Relaxed point defects in K2TiAu2Te4 (P42/mcm)

Each is one defect in a periodic cell, named by the atoms that it adds and removes. Nearby atoms may have rearranged, and its site needn't be the most stable one. Unless it was free, the lattice is the bulk crystal's, which may come from another functional.

One interstitial H atom (Au16HK16Te32Ti8, charge +1), loosely relaxed in r2SCAN+rVV10:
73
Lattice="12.4514 0 0 0 12.4514 0 0 0 14.4479" pbc="T T T"
K 7.819 10.856 0.028
Te 10.846 4.863 1.918
Te 1.501 7.738 1.941
Te 4.735 4.708 1.964
Te 7.72 7.711 2.014
Te 10.973 11.105 2.014
Te 1.843 1.379 2.103
Te 7.832 1.442 2.055
Te 4.702 11.01 2.094
H 11.514 1.932 2.429
Au 12.338 2.998 3.247
Au 6.256 3.091 3.533
Ti 12.409 6.284 3.521
Au 0.016 9.394 3.511
Ti 0.095 0.03 3.63
Au 3.063 6.155 3.566
Ti 6.207 6.199 3.603
Au 6.211 9.319 3.615
Au 9.315 6.261 3.71
Ti 6.296 12.45 3.671
Au 9.389 0.013 3.831
Au 3.224 12.377 3.969
Te 1.337 4.549 4.97
Te 7.685 4.716 5.234
Te 4.677 7.659 5.204
Te 11.027 7.761 5.209
Te 4.899 1.536 5.348
Te 11.104 1.535 5.324
Te 1.417 10.902 5.316
Te 7.726 10.892 5.285
K 7.809 7.783 7.212
K 4.662 10.843 7.24
K 1.674 1.551 7.322
K 7.862 1.556 7.332
K 4.66 4.636 7.286
K 10.853 4.661 7.252
K 1.616 7.797 7.261
K 10.858 10.833 7.318
Te 1.498 4.736 9.123
Te 10.982 1.451 9.205
Te 7.732 4.725 9.214
Te 4.775 7.731 9.209
Te 10.969 7.711 9.198
Te 4.731 1.44 9.277
Te 7.719 10.94 9.251
Te 1.551 10.966 9.264
Au 0.039 3.107 10.777
Au 6.24 3.106 10.837
Ti 0.023 6.214 10.787
Au 3.123 6.206 10.763
Ti 6.24 6.219 10.829
Au 9.351 6.22 10.833
Au 0.028 9.319 10.824
Au 9.36 12.434 10.847
Au 6.24 9.323 10.882
Ti 0.024 12.44 10.851
Ti 6.239 12.425 10.874
Au 3.133 12.427 10.963
Te 4.721 4.729 12.421
Te 10.998 4.713 12.406
Te 1.528 7.684 12.413
Te 10.98 10.923 12.448
Te 1.484 1.522 12.477
Te 7.747 1.489 12.455
Te 7.738 7.689 12.468
Te 4.778 10.928 12.529
K 10.853 1.592 14.228
K 10.883 7.856 14.329
K 4.74 1.582 14.385
K 1.595 4.628 14.433
K 7.772 4.623 14.393
K 4.658 7.799 14.438
K 1.6 10.861 14.378

One interstitial H atom (Au16HK16Te32Ti8, charge -1), loosely relaxed in r2SCAN+rVV10:
73
Lattice="12.4514 0 0 0 12.4514 0 0 0 14.4479" pbc="T T T"
K 10.899 1.554 0.049
K 7.812 4.639 0.028
K 1.57 4.659 0.033
K 4.615 7.836 0.039
K 1.548 10.904 0.013
K 7.793 10.882 0.034
Te 1.638 1.594 1.946
Te 10.857 10.815 1.948
Te 7.757 1.502 1.997
Te 10.95 4.699 1.992
Te 4.71 4.759 1.984
Te 1.428 7.749 2.035
Te 7.693 7.741 1.982
Te 4.703 11.026 2.036
H 1.112 11.341 2.484
Ti 0.112 12.34 3.354
Ti 6.25 0.039 3.618
Au 9.46 0.001 3.583
Au -0.001 2.995 3.573
Au 6.241 3.134 3.556
Au 3.084 6.24 3.608
Ti 6.202 6.25 3.6
Au 9.318 6.211 3.555
Ti 12.413 6.203 3.615
Au 6.212 9.369 3.604
Au 3.148 0.087 3.77
Au 12.365 9.302 3.767
Te 1.463 4.709 5.201
Te 7.684 4.769 5.22
Te 4.726 7.728 5.225
Te 7.742 10.986 5.205
Te 10.986 1.474 5.272
Te 4.819 1.556 5.284
Te 10.896 7.633 5.282
Te 1.5 10.95 5.292
K 1.556 1.546 7.12
K 10.904 10.898 7.117
K 7.874 1.593 7.188
K 4.62 4.645 7.221
K 10.859 4.578 7.19
K 1.576 7.825 7.153
K 7.807 7.831 7.225
K 4.626 10.876 7.156
Te 4.731 1.475 9.223
Te 10.964 1.485 9.221
Te 1.485 4.744 9.2
Te 7.708 4.742 9.208
Te 4.734 7.717 9.219
Te 10.976 7.72 9.221
Te 1.493 10.955 9.233
Te 7.707 10.969 9.204
Ti -0.001 -0.001 10.835
Au 0.006 3.117 10.831
Au 6.223 3.111 10.835
Ti 0.004 6.226 10.838
Au 3.109 6.218 10.841
Ti 6.224 6.227 10.836
Au 9.34 6.227 10.833
Au 6.233 9.343 10.841
Ti 6.226 12.449 10.841
Au 9.333 12.447 10.837
Au 0.008 9.335 10.866
Au 3.115 12.441 10.864
Te 10.957 4.726 12.449
Te 1.488 1.5 12.455
Te 7.724 1.497 12.453
Te 4.736 4.732 12.456
Te 1.501 7.707 12.471
Te 7.719 7.714 12.455
Te 4.743 10.951 12.471
Te 10.951 10.962 12.458
K 4.663 1.594 14.444
K 10.859 7.793 14.444
